Relaxed surfaces of SmNi2Si2 (I4/mmm)

Miller indices refer to the conventional cell with roughly a = 4.0 Å, c = 9.5 Å. A slab's termination, or an adsorbate's site, needn't be the most stable one. Unless it was free, the lattice is the bulk crystal's, which may come from another functional.

A (103) slab (6 Ni, 6 Si and 3 Sm atoms), relaxed in PBE:
15
Lattice="4.026 0 0 -2.013 7.7047 0 0 0 21.7104" pbc="T T F"
Ni 2.013 1.395 8.067
Si 0 6.849 8.129
Sm 2.013 4.611 8.42
Si 0 2.279 8.575
Ni 2.013 7.64 8.906
Ni 0.001 6.02 10.276
Si 0 3.729 10.592
Sm 2.013 1.394 10.855
Si 2.013 6.762 11.118
Ni 2.012 4.472 11.435
Ni 0 2.852 12.804
Si 0 0.509 13.135
Sm 0 5.881 13.291
Ni 2.013 1.392 13.644
Si 2.013 3.643 13.581

A (103) slab with H added as an adsorbate (1 H, 12 Ni, 12 Si and 6 Sm atoms), relaxed in PBE with the first 16 atoms held:
31
Lattice="2.013 7.7047 0 -8.0519 0 0 0 0 21.7104" pbc="T T F"
Ni -6.039 1.395 6.817
Ni -2.013 1.395 6.817
Si -4.026 6.849 6.879
Si 0 6.849 6.879
Sm -6.039 4.611 7.17
Sm -2.013 4.611 7.17
Si -4.026 2.279 7.325
Si 0 2.279 7.325
Ni -6.039 7.64 7.656
Ni -2.013 7.64 7.656
Ni -4.025 6.02 9.026
Ni 0.001 6.02 9.026
Si -4.026 3.729 9.342
Si 0 3.729 9.342
Sm -6.039 1.394 9.605
Sm -2.013 1.394 9.605
Si -6.039 6.755 9.876
Si -2.012 6.767 9.866
Ni -6.037 4.463 10.179
Ni -2.015 4.482 10.192
Ni -4.036 2.877 11.569
Ni 0.005 2.881 11.57
Si -4.03 0.524 11.869
Si 0.002 0.536 11.877
Sm -4.053 5.918 12.065
Sm 0.025 5.907 12.063
Si -2.017 3.64 12.312
Si -6.04 3.664 12.31
Ni -6.037 1.419 12.424
Ni -2.017 1.397 12.39
H -6.042 5.016 13.255

A (103) slab with H added as an adsorbate (1 H, 12 Ni, 12 Si and 6 Sm atoms), relaxed in PBE with the first 16 atoms held:
31
Lattice="2.013 7.7047 0 -8.0519 0 0 0 0 21.7104" pbc="T T F"
Ni -6.039 1.395 6.817
Ni -2.013 1.395 6.817
Si -4.026 6.849 6.879
Si 0 6.849 6.879
Sm -6.039 4.611 7.17
Sm -2.013 4.611 7.17
Si -4.026 2.279 7.325
Si 0 2.279 7.325
Ni -6.039 7.64 7.656
Ni -2.013 7.64 7.656
Ni -4.025 6.02 9.026
Ni 0.001 6.02 9.026
Si -4.026 3.729 9.342
Si 0 3.729 9.342
Sm -6.039 1.394 9.605
Sm -2.013 1.394 9.605
Si -6.038 6.754 9.846
Si -2.012 6.764 9.87
Ni -6.036 4.471 10.2
Ni -2.016 4.471 10.182
Ni -4.03 2.903 11.558
Ni 0.002 2.913 11.581
Si -4.027 0.54 11.876
Si 0 0.562 11.909
Sm -4.046 5.935 12.063
Sm 0.018 5.933 12.064
Si -2.02 3.693 12.333
Ni -6.031 1.442 12.356
Ni -2.022 1.442 12.35
Si -6.034 3.691 12.357
H -6.04 6.831 12.814

A (103) slab with N added as an adsorbate (1 N, 12 Ni, 12 Si and 6 Sm atoms), relaxed in PBE with the first 16 atoms held:
31
Lattice="2.013 7.7047 0 -8.0519 0 0 0 0 21.7104" pbc="T T F"
Ni -6.039 1.395 6.817
Ni -2.013 1.395 6.817
Si -4.026 6.849 6.879
Si 0 6.849 6.879
Sm -6.039 4.611 7.17
Sm -2.013 4.611 7.17
Si -4.026 2.279 7.325
Si 0 2.279 7.325
Ni -6.039 7.64 7.656
Ni -2.013 7.64 7.656
Ni -4.025 6.02 9.026
Ni 0.001 6.02 9.026
Si -4.026 3.729 9.342
Si 0 3.729 9.342
Sm -6.039 1.394 9.605
Sm -2.013 1.394 9.605
Si -6.041 6.767 9.859
Si -2.008 6.767 9.884
Ni -6.036 4.446 10.161
Ni -2.016 4.489 10.195
Ni -4.026 2.872 11.53
Ni -0.003 2.904 11.523
Si -0.01 0.603 11.806
Si -4.014 0.536 11.879
Sm -4.147 5.945 12.224
Sm 0.121 5.925 12.224
Si -2.021 3.639 12.292
Ni -6.037 1.394 12.393
Ni -2.014 1.408 12.422
Si -6.035 3.623 12.379
N -6.03 5.101 13.214

A (103) slab with N added as an adsorbate (1 N, 12 Ni, 12 Si and 6 Sm atoms), relaxed in PBE with the first 16 atoms held:
31
Lattice="2.013 7.7047 0 -8.0519 0 0 0 0 21.7104" pbc="T T F"
Ni -6.039 1.395 6.817
Ni -2.013 1.395 6.817
Si -4.026 6.849 6.879
Si 0 6.849 6.879
Sm -6.039 4.611 7.17
Sm -2.013 4.611 7.17
Si -4.026 2.279 7.325
Si 0 2.279 7.325
Ni -6.039 7.64 7.656
Ni -2.013 7.64 7.656
Ni -4.025 6.02 9.026
Ni 0.001 6.02 9.026
Si -4.026 3.729 9.342
Si 0 3.729 9.342
Sm -6.039 1.394 9.605
Sm -2.013 1.394 9.605
Si -6.046 6.756 9.848
Si -2.009 6.771 9.859
Ni -6.037 4.468 10.231
Ni -2.015 4.496 10.155
Ni -0.04 2.902 11.532
Ni -4.092 2.845 11.56
Si -4.023 0.5 11.83
Si -0.134 0.638 11.894
Sm -4.035 5.888 12.124
Sm 0.025 5.9 12.093
Si -6.084 3.558 12.346
Si -2.031 3.683 12.317
Ni -2.11 1.461 12.378
Ni -6.009 1.28 12.514
N -5.156 7.592 13.058
